Relaxed structures from a DFT study of these cases:
- an O vacancy near the interface of amorphous Al2O3 on amorphous In3GaZn2O8
- an O vacancy with 2 N in place of 2 O beside it near the interface of amorphous Al2O3 on amorphous In3GaZn2O8

They can include metastable forms and reference structures, such as a clean host or a free molecule. Learned potentials proposed many of the starting structures, and made any amorphous part.

A periodic cell (Al52Ga10In30N2O155Zn20, charge +2), relaxed in r2SCAN:
269
Lattice="11 0 0 0 11 0 0 0 26.1985" pbc="T T T"
O 0.389 10.107 0.188
In 8.315 3.464 0.308
O 7.524 9.419 0.274
In 2.552 3.704 0.628
O 5.585 7.071 0.641
Zn 6.871 0.166 0.831
Zn 3.573 0.347 0.78
O 9.266 5.134 1.014
Ga 5.744 5.183 1.065
In 3.496 7.399 1.087
In 9.389 9.116 1.133
O 5.971 3.138 1.169
O 1.347 7.734 1.188
O 3.865 5.158 1.436
In 0.111 6.034 1.433
Zn 0.066 2.432 1.575
O 9.198 2.24 1.725
O 3.301 9.656 1.712
Zn 1.365 9.726 1.919
O 3.312 2.019 1.962
O 1.066 3.934 2.302
O 9.386 7.468 2.445
O 5.835 0.061 2.485
O 0.876 0.797 2.555
O 8.843 10.556 2.571
Zn 8.462 5.67 2.695
In 5.34 2.097 2.826
O 6.53 5.544 2.804
O 3.975 7.227 3.149
Zn 4.133 5.127 3.413
Ga 10.348 0.108 3.47
Ga 2.335 1.518 3.503
Zn 8.877 2.709 3.542
In 4.334 9.437 3.523
O 0.543 6.475 3.619
O 0.203 9.415 3.553
O 7.18 1.933 3.94
O 9.45 4.476 4.02
Ga 10.165 7.702 4.129
Zn 2.31 7.064 4.184
In 7.281 10.656 4.159
O 3.52 0.311 4.291
O 4.724 3.482 4.288
In 0.661 4.389 4.33
O 6.162 8.87 4.267
O 10.089 1.486 4.622
In 6.422 6.811 4.579
O 2.658 5.255 4.814
O 1.791 2.521 4.971
O 8.53 7.06 5.057
O 2.952 8.634 5.163
Zn 1.215 9.443 5.207
O 8.835 10.104 5.58
In 6.408 2.773 5.685
O 6.889 4.879 5.8
O 10.848 8.096 5.891
Zn 4.319 0.464 6.03
O 6.343 0.459 5.967
In 3.253 3.812 6.11
In 8.988 4.958 6.067
O 0.109 4.772 6.33
O 5.256 6.824 6.324
In 9.347 0.942 6.488
Zn 1.267 1.571 6.679
O 4.587 2.313 6.692
O 8.325 2.846 6.721
O 1.155 10.641 6.656
In 8.824 8.358 6.843
Zn 0.384 6.525 7.035
In 3.845 8.115 7.009
Zn 5.989 5.409 7.457
O 4.349 10.155 7.499
O 9.39 6.42 7.675
O 2.184 2.903 7.786
O 10.753 1.568 7.938
O 1.719 7.721 7.871
In 6.479 10.655 7.93
O 4.205 4.724 7.965
Ga 0.845 9.439 7.979
O 7.141 8.655 8.069
O 8.406 0.433 8.309
O 10.106 9.196 8.697
In 4.196 2.584 8.767
In 7.988 2.642 8.803
O 6.095 1.612 8.948
O 7.054 4.627 8.99
O 4.29 7.838 9.078
In 0.638 3.055 9.238
Zn 8.841 5.537 9.284
O 1.646 9.809 9.613
In 3.786 10.028 9.588
O 9.677 3.802 9.676
O 3.351 1.039 9.781
In 3.785 5.664 9.757
In 9.815 0.205 9.858
In 6.331 7.971 9.92
Zn 1.716 7.907 9.984
Ga 9.836 8.176 10.286
O 5.851 10.037 10.259
O 2.05 4.252 10.379
O 8.288 7.148 10.429
O 4.673 3.596 10.618
O 0.12 6.939 10.608
O 0.23 1.474 10.673
O 8.264 1.545 10.734
Zn 6.352 1.045 10.796
O 5.543 6.231 10.907
Zn 1.973 0.609 11.042
Zn 6.414 4.441 10.969
O 2.794 6.912 11.165
O 9.803 9.643 11.439
In 9.412 2.914 11.787
Ga 3.215 3.384 11.774
O 3.2 10.052 11.814
In 1.283 5.652 11.947
N 7.793 4.462 12.343
Zn 8.23 6.356 12.258
Zn 5.128 10.071 12.296
O 10.951 4.095 12.421
O 5.459 0.993 12.47
O 2.373 1.935 12.465
In 4.369 6.693 12.666
O 5.818 8.323 12.701
O 3.326 4.857 12.822
Ga 9.907 9.166 13.246
O 10.113 1.59 13.368
O 8.614 7.798 13.417
Ga 0.97 1.669 13.626
In 2.437 9.479 13.631
O 0.554 8.488 13.743
O 0.838 5.83 14.018
Ga 6.074 1.373 14.116
O 3.304 7.649 14.074
Al 0 4.335 14.162
Al 7.784 4.295 14.196
O 1.364 0.093 14.475
N 7.529 2.493 14.468
In 6.94 8.578 14.478
O 6.335 10.576 14.725
O 0.957 3.054 14.821
O 9.421 4.719 14.838
O 9.38 10.07 14.787
Al 0.716 7.223 15.004
In 9.151 1.19 15.243
O 7.165 5.675 15.219
O 2.983 9.452 15.743
O 10.136 7.349 15.833
O 5.237 1.592 15.868
Al 8.873 6.097 15.927
Al 3.578 7.689 15.91
O 5.585 7.747 15.913
O 4.025 5.872 15.966
Al 1.74 10.608 16.205
O 1.859 6.935 16.275
Al 9.68 9.06 16.258
Al 6.136 0.116 16.419
Al 5.704 5.886 16.367
O 2.924 3.542 16.462
O 8.003 8.479 16.521
Al 1.224 2.741 16.591
O 10.348 2.138 16.702
Al 2.483 5.252 16.654
O 7.84 0.414 16.841
O 1.98 1.177 16.889
Al 4.493 2.888 16.901
O 0.22 9.798 16.904
O 5.73 4.181 17.123
O 0.523 4.361 17.148
O 8.812 5.167 17.417
O 5.451 9.872 17.416
Al 9.769 3.627 17.494
Al 6.49 8.303 17.465
O 8.014 2.904 17.875
O 6.59 6.431 17.919
O 3.819 7.826 17.876
Al 7.222 4.474 18.077
O 2.543 10.309 18.261
Al 7.912 1.254 18.396
O 4.21 2.004 18.401
O 2.508 5.365 18.439
Al 4.039 9.466 18.38
Al 2.517 1.165 18.703
Al 0.784 9.672 18.654
O 1.378 2.599 18.826
Al 2.656 7.02 18.924
Al 1.089 4.426 19.059
O 1.263 8.043 19.149
O 6.451 0.611 19.176
O 6.8 8.571 19.222
O 10.121 3.527 19.283
O 10.097 9.132 19.267
O 9.296 0.931 19.434
O 10.996 5.774 19.539
O 0.724 0.227 19.607
Al 10.857 1.889 19.602
Al 7.173 6.839 19.668
O 7.463 4.797 19.843
Al 5.046 1.571 19.932
Al 10.622 7.488 19.91
Al 9.385 5.07 20.07
O 8.884 6.847 20.061
O 4.509 9.416 20.159
Al 6.364 10.008 20.304
Al 9.466 10.385 20.297
O 3.337 0.938 20.398
O 3.39 6.842 20.521
O 5.885 6.43 20.848
O 5.882 2.881 20.917
O 1.827 4.325 20.872
O 7.953 10.21 21.098
O 0.41 1.927 21.33
Al 6.077 4.686 21.295
Al 4.781 7.807 21.28
O 5.546 0.405 21.407
Al 0.92 0.207 21.503
Al 3.773 10.547 21.493
Al 2.929 5.52 21.581
O 0.135 7.456 21.634
O 2.073 9.86 21.576
O 9.734 4.693 21.766
O 10.392 10.393 21.78
O 6.138 8.79 21.959
Al 1.396 3.115 22.086
Al 6.407 1.752 22.25
O 4.333 4.596 22.179
Al 1.709 8.19 22.407
Al 0.126 5.763 22.579
O 3.614 8.26 22.607
O 8.104 2.142 22.709
Al 7.552 9.491 22.658
O 7.132 4.787 22.808
O 1.891 6.337 22.751
Al 8.688 3.873 22.932
O 2.781 2.411 22.982
O 0.701 4.085 23.322
O 3.954 10.906 23.328
O 1.001 0.426 23.475
Al 4.122 3.435 23.519
O 8.977 8.835 23.484
Al 10.438 9.957 23.467
O 5.565 2.397 23.681
O 7.018 10.94 23.661
Al 2.64 0.892 23.907
O 0.743 8.791 23.883
O 10.139 5.978 24.01
O 4.989 6.355 24.113
Al 8.321 1.167 24.232
Al 6.545 5.689 24.248
Al 4.114 7.821 24.221
Al 5.364 10.704 24.386
Al 9.274 7.367 24.502
O 9.784 0.258 24.581
O 9.284 3.525 24.568
O 5.347 9.005 24.847
Al 10.988 4.064 24.918
O 7.563 7.037 24.85
Al 0.484 0.681 25.346
O 3.996 3.378 25.301
O 2.789 7.986 25.354
O 2.316 0.774 25.595
Al 5.666 2.562 25.601
O 6.577 4.521 25.58
O 7.434 1.722 25.66
Al 1.006 8.416 25.652
O 5.163 0.718 25.838
O 0.339 2.423 25.812
Al 6.536 8.129 25.841
O 10.233 7.832 25.898
O 1.052 4.991 26.009

A periodic cell (Al52Ga10In30N2O155Zn20, charge +2), relaxed in r2SCAN:
269
Lattice="11 0 0 0 11 0 0 0 26.1985" pbc="T T T"
O 0.39 10.119 0.194
In 8.314 3.472 0.31
O 7.53 9.427 0.274
In 2.547 3.704 0.623
O 5.582 7.079 0.63
Zn 6.873 0.172 0.832
Zn 3.575 0.351 0.784
O 9.277 5.141 1.001
Ga 5.74 5.189 1.056
In 3.499 7.407 1.092
In 9.396 9.13 1.129
O 5.968 3.143 1.163
O 1.353 7.748 1.191
O 3.862 5.162 1.43
In 0.114 6.05 1.427
Zn 0.058 2.445 1.578
O 9.191 2.247 1.73
O 3.3 9.661 1.716
Zn 1.364 9.74 1.928
O 3.301 2.024 1.964
O 1.069 3.936 2.309
O 9.389 7.479 2.436
O 5.827 0.069 2.48
O 0.867 0.814 2.562
O 8.839 10.561 2.577
Zn 8.469 5.676 2.682
In 5.331 2.104 2.817
O 6.539 5.551 2.777
O 3.982 7.223 3.154
Zn 4.105 5.117 3.409
Ga 10.342 0.122 3.474
Ga 2.323 1.537 3.515
Zn 8.865 2.717 3.546
In 4.32 9.444 3.532
O 0.538 6.483 3.613
O 0.202 9.432 3.561
O 7.169 1.94 3.937
O 9.434 4.485 4.018
Ga 10.162 7.712 4.124
Zn 2.304 7.073 4.183
In 7.271 10.67 4.154
O 3.493 0.311 4.293
O 4.697 3.476 4.281
In 0.638 4.398 4.329
O 6.155 8.882 4.26
In 6.409 6.823 4.536
O 10.077 1.495 4.634
O 2.64 5.262 4.814
O 1.77 2.525 4.996
O 8.517 7.076 5.044
O 2.945 8.638 5.162
Zn 1.209 9.465 5.223
O 8.805 10.13 5.599
In 6.373 2.776 5.675
O 6.86 4.891 5.72
O 6.298 0.468 5.95
O 10.84 8.111 5.881
Zn 4.278 0.449 6.036
In 3.205 3.827 6.128
In 8.956 4.968 6.07
O 0.082 4.778 6.322
O 5.242 6.842 6.299
In 9.326 0.971 6.503
Zn 1.253 1.579 6.719
O 4.535 2.312 6.681
O 8.29 2.855 6.714
O 1.22 10.642 6.694
In 8.817 8.369 6.827
Zn 0.364 6.531 7.03
In 3.809 8.095 7.021
Zn 5.964 5.425 7.385
O 4.348 10.13 7.509
O 9.389 6.444 7.665
O 2.141 2.945 7.843
O 1.725 7.709 7.847
O 4.173 4.751 7.944
In 6.475 10.652 7.898
O 10.736 1.544 7.983
Ga 0.866 9.434 8.005
O 7.127 8.653 8.069
O 8.37 0.458 8.311
In 4.167 2.564 8.747
O 10.104 9.237 8.666
In 7.908 2.692 8.812
O 7.057 4.67 8.783
O 6.053 1.582 8.943
O 4.231 7.806 9.123
Zn 8.764 5.537 9.248
In 0.605 3.03 9.307
O 1.676 9.744 9.641
In 3.791 10.05 9.595
O 9.642 3.813 9.717
In 9.806 0.234 9.835
O 3.308 1.037 9.777
In 3.877 5.611 9.798
In 6.322 7.948 9.905
Zn 1.879 7.842 9.959
Ga 9.819 8.206 10.231
O 5.834 10.009 10.293
O 0.141 6.982 10.437
O 8.295 7.151 10.416
O 4.617 3.574 10.555
O 2.019 4.217 10.563
O 0.234 1.447 10.72
O 8.234 1.544 10.723
Zn 6.343 1.008 10.784
O 5.591 6.238 10.955
Zn 1.988 0.632 11.094
O 2.771 6.728 11.263
O 9.779 9.642 11.416
Zn 6.021 4.348 11.649
In 9.29 2.903 11.844
In 0.997 5.675 11.796
O 3.202 10.08 11.837
Ga 3.263 3.41 11.878
Zn 8.136 6.331 12.217
Zn 5.128 10.093 12.325
O 5.488 1.017 12.489
O 2.378 1.974 12.53
O 10.783 4.134 12.46
N 7.736 4.447 12.469
In 4.367 6.683 12.746
O 5.745 8.336 12.775
O 4.288 4.578 12.903
Ga 9.89 9.133 13.218
O 10.094 1.559 13.376
O 8.58 7.78 13.378
Ga 0.945 1.649 13.646
O 0.557 8.437 13.631
In 2.427 9.476 13.629
O 0.988 5.756 13.931
Ga 6.113 1.389 14.138
O 3.194 7.596 14.099
Al 10.993 4.354 14.195
Al 7.816 4.305 14.318
O 1.343 0.07 14.49
N 7.581 2.486 14.532
In 6.949 8.568 14.477
O 6.383 10.577 14.741
O 0.944 3.052 14.82
O 9.383 10.016 14.791
O 9.45 4.775 14.921
Al 0.824 7.181 14.901
In 9.18 1.15 15.276
O 7.172 5.688 15.278
O 10.242 7.331 15.744
O 3.011 9.45 15.728
O 5.264 1.583 15.884
Al 3.571 7.681 15.934
O 5.601 7.747 15.919
O 4.027 5.874 15.985
Al 8.858 6.222 15.998
Al 9.759 8.997 16.231
Al 1.771 10.599 16.221
O 1.857 6.916 16.275
Al 6.162 0.112 16.436
Al 5.702 5.874 16.385
O 2.936 3.538 16.455
O 8.106 8.254 16.525
Al 1.237 2.74 16.597
O 10.367 2.145 16.717
Al 2.482 5.244 16.675
O 7.874 0.364 16.869
O 1.995 1.176 16.886
Al 4.503 2.883 16.903
O 0.249 9.786 16.907
O 5.738 4.172 17.137
O 0.551 4.372 17.139
O 5.492 9.846 17.416
Al 9.787 3.66 17.475
O 8.827 5.205 17.456
Al 6.53 8.268 17.468
O 8.032 2.91 17.853
O 6.57 6.42 17.949
O 3.817 7.825 17.876
Al 7.235 4.479 18.086
O 2.568 10.304 18.244
Al 7.933 1.261 18.398
O 4.216 1.999 18.402
Al 4.066 9.46 18.377
O 2.524 5.363 18.456
Al 2.524 1.162 18.706
Al 0.803 9.67 18.66
O 1.395 2.607 18.818
Al 2.667 7.018 18.94
Al 1.099 4.43 19.07
O 6.463 0.619 19.167
O 1.28 8.047 19.164
O 6.836 8.57 19.219
O 10.14 3.537 19.27
O 10.115 9.136 19.272
O 9.314 0.937 19.438
O 0.009 5.783 19.538
O 0.754 0.237 19.592
Al 10.872 1.897 19.589
Al 7.187 6.836 19.687
Al 5.055 1.57 19.932
O 7.474 4.792 19.854
Al 10.635 7.491 19.924
Al 9.4 5.074 20.064
O 8.896 6.85 20.075
O 4.529 9.411 20.155
Al 6.38 10.007 20.302
Al 9.475 10.388 20.297
O 3.347 0.933 20.399
O 3.405 6.842 20.533
O 5.89 2.878 20.92
O 1.833 4.331 20.88
O 5.898 6.43 20.861
O 7.964 10.22 21.099
O 0.422 1.932 21.32
Al 6.087 4.683 21.3
Al 4.795 7.806 21.291
O 5.557 0.401 21.401
Al 0.935 0.214 21.495
Al 3.785 10.542 21.494
Al 2.939 5.521 21.593
O 0.146 7.459 21.645
O 2.082 9.862 21.572
O 9.749 4.694 21.762
O 10.408 10.402 21.773
O 6.156 8.793 21.956
Al 1.399 3.118 22.09
O 4.344 4.594 22.182
Al 6.418 1.746 22.251
Al 1.717 8.193 22.411
Al 0.139 5.768 22.581
O 3.626 8.276 22.609
O 8.114 2.147 22.704
Al 7.564 9.501 22.661
O 7.143 4.789 22.811
O 1.907 6.342 22.764
Al 8.7 3.877 22.928
O 2.786 2.411 22.98
O 0.708 4.088 23.327
O 3.964 10.912 23.327
O 1.006 0.432 23.472
Al 4.129 3.431 23.517
O 8.991 8.846 23.484
Al 10.454 9.971 23.464
O 5.571 2.394 23.68
O 7.026 10.953 23.657
Al 2.646 0.893 23.905
O 0.754 8.803 23.886
O 10.145 5.976 24.014
O 5.002 6.37 24.099
Al 8.333 1.184 24.233
Al 6.555 5.698 24.244
Al 4.122 7.831 24.223
Al 5.372 10.714 24.386
Al 9.286 7.374 24.5
O 9.793 0.27 24.581
O 9.289 3.52 24.567
O 7.573 7.046 24.849
O 5.358 9.015 24.843
Al 10.987 4.079 24.921
Al 0.49 0.692 25.35
O 4 3.381 25.298
O 2.798 7.996 25.357
O 2.321 0.775 25.593
Al 5.669 2.564 25.599
O 6.58 4.53 25.578
O 7.437 1.728 25.66
Al 1.015 8.43 25.655
O 5.165 0.722 25.84
O 0.35 2.436 25.818
Al 6.544 8.137 25.838
O 10.243 7.84 25.897
O 1.057 5.003 26.012

A periodic cell (Al52Ga10In30N2O155Zn20, charge +3, net moment 1 μB), relaxed in r2SCAN:
269
Lattice="11 0 0 0 11 0 0 0 26.1985" pbc="T T T"
O 0.385 10.09 0.216
In 8.318 3.501 0.312
O 7.547 9.451 0.268
In 2.555 3.705 0.653
O 5.583 7.091 0.664
Zn 3.61 0.335 0.803
Zn 6.936 0.201 0.879
O 9.26 5.158 1.037
Ga 5.732 5.189 1.073
In 3.503 7.411 1.132
In 9.415 9.152 1.109
O 5.94 3.15 1.17
O 1.358 7.733 1.214
O 3.85 5.175 1.447
In 0.104 6.04 1.422
Zn 0.051 2.442 1.619
O 9.182 2.277 1.736
O 3.275 9.652 1.736
O 3.262 2.021 1.964
Zn 1.343 9.744 1.968
O 1.046 3.953 2.329
O 9.362 7.509 2.401
O 5.789 0.095 2.468
O 8.785 10.607 2.534
O 0.823 0.811 2.585
Zn 8.439 5.723 2.7
In 5.289 2.122 2.82
O 6.516 5.544 2.788
O 3.979 7.218 3.205
Zn 4.037 5.111 3.429
Ga 10.265 0.142 3.494
Ga 2.275 1.556 3.519
Zn 8.81 2.759 3.54
O 0.487 6.493 3.61
O 0.14 9.455 3.561
In 4.25 9.473 3.57
O 7.122 1.979 3.953
O 9.376 4.517 4.054
Ga 10.112 7.728 4.091
In 7.199 10.713 4.142
Zn 2.254 7.078 4.187
O 3.452 0.347 4.304
O 4.628 3.472 4.29
O 6.087 8.931 4.288
In 0.56 4.424 4.354
In 6.304 6.866 4.489
O 10.033 1.55 4.627
O 2.564 5.262 4.813
O 1.696 2.539 4.997
O 8.433 7.106 4.974
O 2.834 8.674 5.141
Zn 1.088 9.496 5.268
O 8.786 10.207 5.514
In 6.272 2.809 5.679
O 6.745 4.968 5.717
O 6.213 0.509 5.948
O 10.754 8.128 5.852
Zn 4.183 0.477 6.071
In 3.092 3.83 6.144
In 8.867 5.03 6.083
O 5.069 6.887 6.235
O 0.018 4.819 6.378
In 9.166 1.066 6.461
Zn 1.155 1.567 6.673
O 4.444 2.343 6.709
O 8.166 2.949 6.723
In 8.737 8.439 6.729
O 1.253 10.64 6.757
In 3.667 8.194 7.008
Zn 0.259 6.602 7.071
Zn 5.785 5.496 7.312
O 9.272 6.543 7.614
O 4.228 10.199 7.582
O 10.626 1.543 7.909
O 2.049 2.904 7.872
O 4.028 4.816 7.885
O 1.588 7.803 7.929
O 6.994 8.687 7.852
In 6.344 10.704 7.914
Ga 0.796 9.531 8.112
O 8.221 0.534 8.258
O 6.893 4.829 8.705
O 10.005 9.32 8.686
In 4.037 2.54 8.768
In 7.783 2.829 8.844
O 5.966 1.682 8.969
O 4.114 7.831 9.045
In 0.343 3.173 9.123
Zn 8.624 5.697 9.22
O 9.48 3.997 9.501
In 6.21 7.902 9.629
In 9.637 0.279 9.742
In 3.686 5.668 9.721
O 1.577 9.853 9.796
In 3.757 9.966 9.765
O 3.37 0.976 9.931
Zn 1.645 7.922 10.084
O 5.896 9.971 10.195
Ga 9.648 8.313 10.283
O 10.911 7.021 10.43
O 8.112 7.28 10.364
O 4.437 3.66 10.508
O 1.748 4.157 10.529
O 10.956 1.609 10.634
O 8.129 1.633 10.712
Zn 1.7 0.896 10.754
Zn 6.222 1.043 10.768
O 5.388 6.332 10.84
O 2.515 6.64 11.178
O 9.719 9.766 11.424
Zn 5.759 4.481 11.713
In 0.654 5.563 11.682
Ga 3.075 3.488 11.825
O 3.647 9.329 11.87
In 9.305 2.328 12.231
Zn 7.612 6.786 12.254
Zn 5.501 9.851 12.315
O 2.322 1.925 12.373
O 5.592 0.79 12.519
O 10.408 4.037 12.546
In 4.181 6.863 12.575
N 7.339 4.911 12.672
O 4.055 4.696 12.825
O 6.021 8.045 12.88
Ga 10.003 9.271 13.243
O 10.407 1.03 13.434
O 8.729 7.9 13.373
O 0.669 8.542 13.62
In 2.608 9.481 13.63
Ga 1.157 1.546 13.723
O 0.902 5.725 13.773
Ga 6.358 1.338 14.079
N 7.929 2.398 14.122
O 3.082 7.495 14.147
Al 10.984 4.315 14.202
Al 7.921 4.264 14.341
O 1.742 0.068 14.567
In 7.171 8.545 14.615
O 0.986 3.018 14.786
Al 1.017 7.159 14.775
O 6.514 10.525 14.752
O 9.462 9.972 14.912
O 9.524 4.655 15.098
In 9.285 1.092 15.332
O 7.311 5.627 15.389
O 10.394 7.263 15.69
O 5.435 1.605 15.808
O 3.239 9.387 15.761
O 4.135 5.846 16.029
Al 3.656 7.618 15.963
O 5.741 7.718 15.973
Al 8.995 6.195 16.083
O 1.927 6.835 16.257
Al 9.953 8.902 16.25
Al 2.01 10.534 16.296
Al 6.237 0.104 16.419
O 3.03 3.501 16.423
Al 5.813 5.859 16.417
Al 1.326 2.709 16.592
O 8.283 8.158 16.62
O 10.474 2.11 16.744
Al 2.577 5.201 16.691
O 7.932 0.387 16.881
O 2.096 1.156 16.902
Al 4.62 2.859 16.855
O 0.433 9.724 16.902
O 0.654 4.34 17.14
O 5.833 4.151 17.163
O 5.622 9.836 17.447
Al 9.878 3.653 17.452
Al 6.659 8.238 17.515
O 8.964 5.231 17.591
O 8.134 2.922 17.847
O 3.9 7.794 17.896
O 6.658 6.394 18.011
Al 7.325 4.484 18.114
O 2.683 10.287 18.235
Al 8.014 1.274 18.402
O 4.334 1.968 18.358
Al 4.179 9.43 18.373
O 2.603 5.326 18.477
Al 2.639 1.168 18.69
Al 0.903 9.657 18.658
O 1.494 2.579 18.828
Al 2.744 6.99 18.936
Al 1.163 4.389 19.067
O 6.562 0.63 19.201
O 1.36 8.028 19.177
O 10.189 9.117 19.239
O 10.255 3.519 19.257
O 6.925 8.556 19.267
O 9.397 0.914 19.433
O 0.842 0.204 19.595
Al 10.959 1.868 19.567
O 0.108 5.766 19.585
Al 7.266 6.818 19.736
Al 10.701 7.469 19.849
Al 5.148 1.586 19.916
O 7.547 4.78 19.894
Al 9.471 5.041 20.029
O 8.988 6.837 20.112
O 4.603 9.411 20.169
Al 6.453 10.015 20.311
Al 9.533 10.358 20.282
O 3.439 0.956 20.378
O 3.482 6.831 20.53
O 5.932 2.893 20.939
O 1.884 4.28 20.884
O 5.97 6.432 20.91
O 8.034 10.209 21.12
O 0.47 1.9 21.318
Al 6.146 4.684 21.326
Al 4.851 7.802 21.319
O 5.626 0.412 21.411
Al 0.992 0.193 21.482
Al 2.98 5.493 21.532
Al 3.881 10.592 21.477
O 0.207 7.488 21.64
O 2.184 9.88 21.588
O 9.798 4.62 21.736
O 10.495 10.32 21.748
O 6.187 8.807 22.001
Al 1.44 3.084 22.097
O 4.356 4.598 22.206
Al 6.453 1.764 22.275
Al 1.809 8.275 22.457
Al 0.09 5.67 22.588
O 1.81 6.367 22.606
O 8.145 2.155 22.736
O 3.653 8.195 22.653
Al 7.602 9.517 22.684
O 7.185 4.791 22.845
O 2.814 2.381 23.001
Al 8.739 3.884 22.957
O 0.756 4.077 23.348
O 4.019 10.898 23.32
O 1.029 0.408 23.47
Al 4.146 3.426 23.537
O 9.035 8.865 23.489
Al 10.498 9.988 23.467
O 5.596 2.405 23.699
O 7.061 10.955 23.687
Al 2.68 0.847 23.907
O 10.039 5.992 23.915
O 0.798 8.806 23.895
O 5.011 6.333 24.146
Al 8.362 1.189 24.264
Al 6.583 5.704 24.271
Al 4.161 7.807 24.277
Al 5.408 10.706 24.41
Al 9.277 7.391 24.501
O 9.828 0.273 24.59
O 9.355 3.485 24.589
O 7.571 7.075 24.869
O 5.361 9.013 24.883
Al 0.064 3.933 24.957
O 4 3.373 25.315
Al 0.533 0.641 25.375
O 2.801 7.945 25.37
O 2.356 0.67 25.588
Al 5.671 2.551 25.618
O 6.608 4.545 25.607
O 7.457 1.74 25.683
Al 1.031 8.405 25.676
O 5.184 0.723 25.851
O 0.426 2.373 25.857
O 10.269 7.812 25.886
Al 6.554 8.149 25.881
O 1.046 4.971 26.006
